Relaxed surfaces of Mg3In4 (R-3)

Miller indices refer to the conventional cell with roughly a = 13.4 Å, c = 6.2 Å. A slab's termination, or an adsorbate's site, needn't be the most stable one. Unless it was free, the lattice is the bulk crystal's, which may come from another functional.

A (10-10) slab (24 In and 18 Mg atoms), relaxed in r2SCAN+rVV10 with the first 14 atoms held:
42
Lattice="6.2495 0 0 0 13.4119 0 0 0 25.3583" pbc="T T F"
Mg 0.956 9.565 11.048
In 4.076 9.642 11.042
Mg 3.039 12.504 11.539
In 6.159 12.461 11.475
In 2.173 1.985 12.072
Mg 5.294 1.952 12.142
Mg 0.956 4.754 12.62
In 4.076 4.721 12.69
Mg 3.211 7.613 13.223
In 0.09 7.657 13.286
In 2.173 10.476 13.72
Mg 5.294 10.553 13.714
In 1.042 0 14.317
In 4.166 0 14.317
In 1.482 3.059 7.35
Mg 4.665 3.271 7.379
In 4.044 6.207 7.786
Mg 0.945 6.057 7.942
In 5.818 8.931 8.151
Mg 2.663 8.983 8.23
In 1.404 11.708 8.741
Mg 4.514 11.642 8.754
Mg 6.193 0.937 9.012
In 3.124 0.997 9.032
Mg 2.995 3.997 9.917
In 6.135 3.838 9.992
In 5.627 6.81 10.516
In 2.5 6.883 10.508
Mg 3.063 2.808 14.872
In 6.192 2.879 14.859
In 1.876 5.646 15.248
Mg 4.971 5.664 15.328
In 5.203 8.577 16.222
Mg 2.137 8.534 16.256
Mg 3.854 11.298 16.515
In 0.737 11.214 16.576
Mg 5.833 0.598 17.067
In 2.689 0.647 17.18
Mg 1.4 3.437 17.522
In 4.562 3.362 17.565
In 3.415 6.236 18.038
In 0.315 6.345 17.973

A (11-20) slab (16 In and 12 Mg atoms), relaxed in r2SCAN+rVV10 with the first 12 atoms held:
28
Lattice="6.2495 0 0 2.0832 7.7434 0 0 0 26.7514" pbc="T T F"
In 1.993 2.841 10.973
Mg 5.122 2.778 11.017
In 0 0 11.924
In 3.125 0 11.924
Mg 3.211 4.966 12.831
In 6.34 4.902 12.875
Mg 1.127 2.175 13.876
In 4.256 2.245 13.909
Mg 7.205 7.14 14.783
In 4.076 7.147 14.86
In 2.173 4.468 15.694
Mg 5.294 4.475 15.771
In 2.597 6.018 7.34
Mg 5.66 5.876 7.438
Mg 3.716 3.233 8.133
In 6.868 3.195 8.103
In 5.176 0.584 8.668
Mg 2.091 0.6 8.791
In 4.128 5.522 10.092
Mg 7.262 5.585 10.109
In 6.249 1.63 16.58
Mg 3.099 1.692 16.58
Mg 2.078 6.611 17.929
In 5.255 6.681 17.956
In 3.569 4.023 18.561
In 6.698 3.99 18.679
Mg 4.728 1.34 19.259
In 1.563 1.156 19.46

A (02-21) slab (48 In and 36 Mg atoms), relaxed in r2SCAN+rVV10 with the first 30 atoms held:
84
Lattice="8.7931 0 0 2.8708 17.3502 0 0 0 27.1026" pbc="T T F"
In 2.916 6.929 11.424
In 4.351 15.605 11.424
In 1.476 4.088 11.757
In 2.911 12.763 11.757
Mg 8.796 1.399 12.099
Mg 10.232 10.074 12.099
In 8.671 7.443 12.298
In 10.106 16.118 12.298
Mg 7.377 4.687 12.726
Mg 8.812 13.363 12.726
In 5.866 1.98 12.827
In 7.302 10.655 12.827
Mg 5.778 7.976 13.226
Mg 7.213 16.651 13.226
In 4.397 5.184 13.551
In 5.832 13.859 13.551
Mg 3.016 2.391 13.877
Mg 4.451 11.067 13.877
In 2.927 8.388 14.276
In 4.362 17.063 14.276
Mg 1.416 5.68 14.377
Mg 2.852 14.355 14.377
In 8.915 2.925 14.805
In 10.351 11.6 14.805
Mg 7.355 0.293 15.003
Mg 8.79 8.968 15.003
In 7.317 6.279 15.345
In 8.753 14.955 15.345
In 5.877 3.438 15.678
In 7.313 12.113 15.678
In 6.856 1.753 7.427
In 6.916 7.531 7.74
In 8.473 16.186 7.748
Mg 5.643 4.777 8.025
In 5.725 10.638 8.134
Mg 7.027 13.56 8.094
In 3.88 2.145 8.182
Mg 4.026 7.938 8.637
Mg 5.557 16.664 8.587
In 2.668 5.047 8.694
In 4.112 13.911 8.663
Mg 0.97 2.311 8.853
Mg 2.783 11.18 9.006
In 9.872 8.584 9.095
In 11.311 16.879 9.134
Mg 8.715 5.752 9.482
Mg 10.03 14.102 9.478
In 8.636 11.523 9.74
Mg 5.667 0.544 10.238
In 7.257 3.199 10.157
Mg 7.096 9.035 10.323
In 5.898 6.328 10.645
In 7.38 15.11 10.698
Mg 5.852 12.407 10.834
Mg 4.362 3.724 10.892
In 2.824 1.112 11.127
In 4.288 9.748 11.185
In 5.941 9.295 15.918
In 4.533 0.58 15.976
Mg 5.866 15.319 16.211
Mg 4.376 6.636 16.269
In 2.849 3.933 16.405
In 4.33 12.715 16.458
Mg 3.132 10.008 16.779
Mg 1.69 1.148 16.865
In 2.971 15.844 16.946
In 1.592 7.52 17.363
Mg 8.991 4.941 17.625
Mg 10.306 13.291 17.62
In 7.71 2.164 17.968
In 9.149 10.458 18.008
Mg 7.445 7.862 18.097
Mg 9.259 16.732 18.249
In 6.117 5.132 18.439
In 7.56 13.996 18.409
Mg 4.672 2.379 18.515
Mg 6.203 11.105 18.466
In 6.349 16.898 18.921
Mg 3.202 5.482 19.009
In 4.503 8.405 18.969
Mg 4.586 14.266 19.078
In 1.755 2.856 19.355
In 3.312 11.512 19.362
In 3.372 17.29 19.676

A (10-11) slab (16 In and 12 Mg atoms), relaxed in r2SCAN+rVV10 with the first 11 atoms held:
28
Lattice="8.0187 0 0 -3.1976 7.3536 0 0 0 24.796" pbc="T T F"
Mg 2.428 5.359 10.327
In 0 0 10.65
Mg 2.393 1.995 10.974
In 4.88 3.822 11.342
Mg -0.808 5.783 11.929
In 4.757 0.381 12.123
Mg -0.875 2.225 12.673
In 1.548 4.096 13.052
In 4.009 6.115 13.402
In 1.65 0.781 13.752
Mg 4.073 2.652 14.13
Mg 0.939 4.601 7.558
In 3.377 6.496 7.627
In 0.83 1.434 7.829
In 3.524 3.29 8.254
Mg -2.115 5.137 8.655
In 0.103 7.153 9.002
Mg 5.731 1.57 9.312
In -0.071 3.46 10.092
In -1.492 4.487 14.507
Mg 0.79 6.504 14.726
In 6.247 0.957 15.633
Mg 0.7 2.712 15.916
In 2.906 4.892 16.267
Mg -2.522 6.748 16.356
In 3.243 1.245 16.871
Mg 5.432 3.505 17.121
In -0.088 5.297 17.388

A (01-12) slab (32 In and 24 Mg atoms), relaxed in r2SCAN+rVV10 with the first 22 atoms held:
56
Lattice="8.0187 0 0 0 13.4119 0 0 0 26.4098" pbc="T T F"
In 6.337 2.936 11.125
Mg 2.322 9.565 11.119
Mg 4.006 0.907 11.395
In 7.955 7.657 11.374
Mg 5.587 5.799 11.998
In 1.638 12.461 12.018
In 3.256 3.77 12.267
Mg 7.27 10.553 12.273
Mg 0.769 1.952 12.681
In 4.847 8.691 12.695
In 6.395 0 13.205
In 2.386 6.706 13.205
In 7.943 4.721 13.715
Mg 4.002 11.46 13.729
Mg 5.52 2.859 14.137
In 1.516 9.642 14.143
In 3.134 0.951 14.391
Mg 7.203 7.613 14.412
In 4.836 5.755 15.036
Mg 0.766 12.504 15.015
Mg 2.449 3.847 15.29
In 6.454 10.476 15.285
In 0.106 0.421 7.521
In 1.776 5.117 7.965
Mg 5.693 11.921 7.958
Mg 7.344 3.315 8.226
In 3.451 9.898 8.178
In 5.022 1.41 8.364
Mg 1.099 8.001 8.536
In 6.726 6.17 8.829
In 0.465 10.949 8.792
Mg 2.75 12.858 8.886
Mg 4.378 4.244 9.225
Mg 6.149 9.085 9.366
In 1.922 2.299 9.516
In 3.673 7.095 9.907
In 7.198 0.043 10.38
In 4.703 11.397 10.834
Mg 0.759 4.809 10.858
In 0.053 1.971 15.46
Mg 4.026 8.59 15.59
In 1.461 6.546 16.046
In 4.779 12.766 16.669
Mg 6.742 4.291 16.938
In 2.488 10.818 17.097
In 4.312 2.337 17.227
Mg 0.146 8.926 17.353
Mg 1.929 0.422 17.532
In 5.867 7.091 17.766
Mg 3.586 5.204 17.903
In 7.643 11.843 17.951
Mg 6.959 1.285 18.081
Mg 5.298 10.026 18.157
In 1.316 3.243 18.257
In 2.946 8.126 18.597
In 0.58 6.121 19.006

A (3-1-21) slab (48 In and 36 Mg atoms), relaxed in r2SCAN+rVV10 with the first 30 atoms held:
84
Lattice="11.3751 0 0 2.2192 15.8831 0 0 0 25.1169" pbc="T T F"
In 3.399 6.802 10.762
In 4.508 14.744 10.762
In 4.646 1.005 11.088
In 5.756 8.946 11.088
Mg 6.924 3.074 11.302
Mg 8.033 11.015 11.302
In 9.082 5.247 11.437
In 10.191 13.189 11.437
Mg 11.42 7.207 11.819
Mg 12.529 15.148 11.819
In 1.054 1.519 12.054
In 2.163 9.46 12.054
Mg 3.381 3.572 12.21
Mg 4.491 11.514 12.21
In 5.688 5.663 12.558
In 6.797 13.604 12.558
Mg 7.994 7.753 12.907
Mg 9.103 15.695 12.907
In 9.212 1.865 13.063
In 10.321 9.807 13.063
Mg 11.331 4.119 13.298
Mg 12.44 12.06 13.298
In 2.293 6.078 13.68
In 3.403 14.019 13.68
Mg 3.342 0.31 13.815
Mg 4.451 8.252 13.815
In 5.62 2.379 14.029
In 6.729 10.32 14.029
In 7.977 4.523 14.355
In 9.086 12.465 14.355
In 8.938 1.248 7.379
In 11.419 3.397 7.649
In 12.479 11.374 7.731
Mg 3.361 13.398 7.924
Mg 2.236 5.492 7.968
In 4.54 7.561 8.026
In 5.674 15.494 8.005
Mg 5.857 1.601 8.349
Mg 6.856 9.581 8.395
In 8.105 3.974 8.484
In 9.304 11.727 8.488
In 0.357 0.359 8.625
Mg 11.576 14.155 8.613
Mg 10.445 6.08 8.711
In 1.281 8.294 8.728
In 4.903 4.428 9.143
Mg 2.646 2.409 9.156
Mg 3.642 10.293 9.194
In 5.919 12.31 9.215
Mg 7.016 6.546 9.617
Mg 8.048 14.338 9.599
In 9.218 8.516 9.916
In 7.965 0.417 10.205
Mg 10.148 2.498 10.294
Mg 11.331 10.528 10.379
In 1.02 4.584 10.577
In 2.13 12.608 10.573
In 10.355 6.659 14.544
In 11.465 14.683 14.54
Mg 12.529 8.738 14.738
Mg 11.492 0.886 14.823
In 2.301 2.966 14.912
In 3.266 10.751 15.201
Mg 4.436 4.928 15.518
Mg 5.469 12.721 15.5
In 6.566 6.957 15.902
Mg 8.842 8.973 15.923
Mg 7.62 0.975 15.961
In 7.582 14.839 15.974
In 11.204 10.973 16.389
Mg 2.039 13.187 16.406
In 9.909 3.024 16.492
Mg 0.908 5.112 16.504
In 3.181 7.54 16.629
In 4.38 15.292 16.633
Mg 5.628 9.686 16.722
Mg 4.409 1.783 16.768
In 6.811 3.772 17.112
In 7.945 11.705 17.091
Mg 10.249 13.774 17.149
Mg 9.124 5.869 17.193
In 11.381 7.893 17.386
In 12.441 15.87 17.468
In 1.328 2.136 17.738

A (14-50) slab (32 In and 24 Mg atoms), relaxed in r2SCAN with the first 28 atoms held:
56
Lattice="6.2805 0 0 2.0935 20.5915 0 0 0 22.1453" pbc="T T F"
In 4.087 1.46 9.718
In 6.381 4.478 9.749
Mg 3.237 13.244 9.744
Mg 0.95 1.522 9.777
Mg 3.237 4.457 9.832
In 1.993 7.289 9.848
Mg 5.137 7.31 9.766
Mg 1.143 10.245 9.821
In 6.381 13.162 9.767
In 2.093 16.179 9.799
In 5.234 16.179 9.799
In 4.087 19.196 9.831
In 4.287 10.306 9.88
Mg 7.231 19.114 9.854
Mg 3.237 0.007 12.291
In 2.093 2.942 12.346
In 5.234 2.942 12.346
In 6.18 8.815 12.265
Mg 3.044 8.876 12.325
In 2.194 11.832 12.297
Mg 7.231 14.664 12.313
In 2.194 20.516 12.315
Mg 0.95 5.877 12.401
In 4.087 5.959 12.378
Mg 5.33 11.811 12.38
In 4.087 14.643 12.396
Mg 3.237 17.599 12.368
In 6.381 17.66 12.428
In 3.585 15.075 7.127
In 5.565 0.269 7.203
Mg 2.415 0.36 7.202
In 1.693 3.396 7.218
In 3.594 6.173 7.213
Mg 6.727 6.285 7.184
In 2.559 9.164 7.183
In 5.691 9.208 7.223
In 1.653 12.226 7.198
Mg 6.725 15.157 7.242
In 5.669 18.092 7.178
Mg 4.842 3.275 7.291
Mg 4.816 12.167 7.256
Mg 2.546 18.023 7.287
Mg 1.641 1.098 14.858
Mg 3.743 3.963 14.903
In 2.534 6.895 14.947
Mg 5.652 6.954 14.889
In 4.777 9.913 14.923
In 6.873 12.948 14.933
In 2.494 15.725 14.928
Mg 5.626 15.846 14.854
Mg 8.053 18.76 14.943
In 4.902 18.852 14.942
In 4.798 1.029 14.967
In 0.602 4.046 15.019
In 1.628 9.957 14.962
Mg 3.741 12.835 14.961

A (3-2-12) slab (32 In and 24 Mg atoms), relaxed in r2SCAN with the first 28 atoms held:
56
Lattice="8.8376 0 0 2.9755 14.5708 0 0 0 22.2662" pbc="T T F"
Mg 7.389 5.187 9.746
In 10.329 10.445 9.728
In 7.262 2.067 9.81
Mg 4.356 3.141 9.779
Mg 4.395 9.296 9.801
In 4.449 12.393 9.778
In 4.551 0.033 9.898
In 1.488 1.05 9.854
In 1.502 4.277 9.929
Mg 1.556 7.375 9.907
In 7.394 8.335 9.854
Mg 10.433 13.529 9.929
In 4.46 6.226 9.979
Mg 7.4 11.484 9.962
In 5.91 4.209 12.287
In 8.868 6.158 12.337
Mg 2.913 11.476 12.338
Mg 5.945 13.522 12.304
In 2.975 2.099 12.412
Mg 8.813 3.06 12.359
In 8.882 9.385 12.412
In 5.819 10.402 12.369
Mg 5.975 1.139 12.465
Mg 2.981 5.248 12.521
Mg 6.014 7.294 12.487
In 3.108 8.368 12.456
In 8.896 12.612 12.488
In 3.016 14.561 12.538
In 8.413 0.531 7.238
In 2.525 2.653 7.202
In 5.484 7.827 7.177
In 2.472 8.823 7.204
In 5.596 11.054 7.212
Mg 2.639 11.997 7.235
Mg 5.439 1.541 7.264
Mg 8.479 3.671 7.28
In 5.536 4.667 7.252
In 8.577 6.825 7.297
Mg 8.42 9.932 7.33
In 8.498 13.029 7.294
Mg 5.561 14.149 7.315
Mg 2.655 5.708 7.403
Mg 1.95 0.503 14.936
Mg 7.715 4.726 14.863
In 1.793 3.61 14.97
In 4.834 5.767 15.014
Mg 1.891 6.764 14.987
Mg 4.931 8.894 15.002
In 10.795 9.904 15.028
Mg 7.784 10.856 14.951
In 4.847 11.976 14.972
Mg 10.706 13.009 15.032
In 7.898 1.612 15.063
In 4.886 2.608 15.089
In 7.845 7.782 15.065
In 7.749 13.952 15.054

A (3-2-12) slab (32 In and 24 Mg atoms), relaxed in r2SCAN with the first 28 atoms held:
56
Lattice="8.8376 0 0 2.9755 14.5708 0 0 0 22.2662" pbc="T T F"
In 5.484 7.827 5.927
In 8.413 0.531 5.988
Mg 5.439 1.541 6.014
In 2.525 2.653 5.952
Mg 8.479 3.671 6.03
In 5.536 4.667 6.002
In 8.577 6.825 6.047
In 2.472 8.823 5.954
In 5.596 11.054 5.962
Mg 2.639 11.997 5.985
In 8.498 13.029 6.044
Mg 8.42 9.932 6.08
Mg 5.561 14.149 6.065
Mg 2.655 5.708 6.153
Mg 4.356 3.141 8.529
Mg 7.389 5.187 8.496
In 10.329 10.445 8.478
In 4.449 12.393 8.528
In 4.551 0.033 8.648
In 1.488 1.05 8.604
In 7.262 2.067 8.56
In 7.394 8.335 8.604
Mg 4.395 9.296 8.551
In 1.502 4.277 8.679
In 4.46 6.226 8.729
Mg 1.556 7.375 8.657
Mg 7.4 11.484 8.712
Mg 10.433 13.529 8.679
Mg 8.51 3.517 11.069
In 5.62 4.589 11.115
In 8.615 6.635 11.097
Mg 5.708 7.709 11.148
In 8.605 9.862 11.143
In 5.518 10.793 11.096
Mg 2.676 11.89 11.133
Mg 5.647 13.916 11.066
In 8.574 0.428 11.168
Mg 5.619 1.54 11.216
In 2.694 2.525 11.152
Mg 2.702 5.659 11.207
In 2.764 8.785 11.185
In 8.646 13.017 11.161
Mg 1.627 0.899 13.645
Mg 7.479 5.141 13.611
In 7.616 2.015 13.744
In 1.537 4.004 13.688
In 4.614 6.198 13.73
Mg 1.642 7.176 13.723
Mg 4.634 9.3 13.71
Mg 7.49 11.276 13.674
In 4.568 12.368 13.716
Mg 10.423 13.454 13.724
In 7.556 8.198 13.77
In 10.51 10.325 13.79
In 7.453 14.338 13.753
In 4.588 3.008 13.897

A (3-2-12) slab (32 In and 24 Mg atoms), relaxed in r2SCAN with the first 28 atoms held:
56
Lattice="8.8376 0 0 2.9755 14.5708 0 0 0 22.2662" pbc="T T F"
In 5.484 7.827 5.927
In 8.413 0.531 5.988
Mg 5.439 1.541 6.014
In 2.525 2.653 5.952
Mg 8.479 3.671 6.03
In 5.536 4.667 6.002
In 8.577 6.825 6.047
In 2.472 8.823 5.954
In 5.596 11.054 5.962
Mg 2.639 11.997 5.985
In 8.498 13.029 6.044
Mg 8.42 9.932 6.08
Mg 5.561 14.149 6.065
Mg 2.655 5.708 6.153
Mg 4.356 3.141 8.529
Mg 7.389 5.187 8.496
In 10.329 10.445 8.478
In 4.449 12.393 8.528
In 4.551 0.033 8.648
In 1.488 1.05 8.604
In 7.262 2.067 8.56
In 7.394 8.335 8.604
Mg 4.395 9.296 8.551
In 1.502 4.277 8.679
In 4.46 6.226 8.729
Mg 1.556 7.375 8.657
Mg 7.4 11.484 8.712
Mg 10.433 13.529 8.679
Mg 8.518 3.464 11.073
In 5.63 4.573 11.096
In 8.579 6.548 11.083
Mg 5.719 7.7 11.116
In 8.605 9.819 11.112
In 5.512 10.777 11.055
Mg 2.649 11.825 11.122
Mg 5.649 13.888 11.057
In 8.555 0.368 11.175
Mg 5.647 1.53 11.207
In 2.724 2.463 11.159
Mg 2.68 5.583 11.181
In 2.754 8.691 11.191
In 8.646 13.007 11.161
Mg 1.6 0.88 13.625
Mg 7.45 5.096 13.593
In 4.575 6.203 13.639
Mg 7.444 11.268 13.589
In 4.531 12.358 13.63
In 7.595 1.982 13.746
In 1.525 3.967 13.681
Mg 1.583 7.094 13.672
In 7.528 8.174 13.708
Mg 4.607 9.294 13.664
Mg 10.399 13.419 13.708
In 10.436 10.241 13.783
In 7.434 14.326 13.752
In 4.574 2.981 13.854
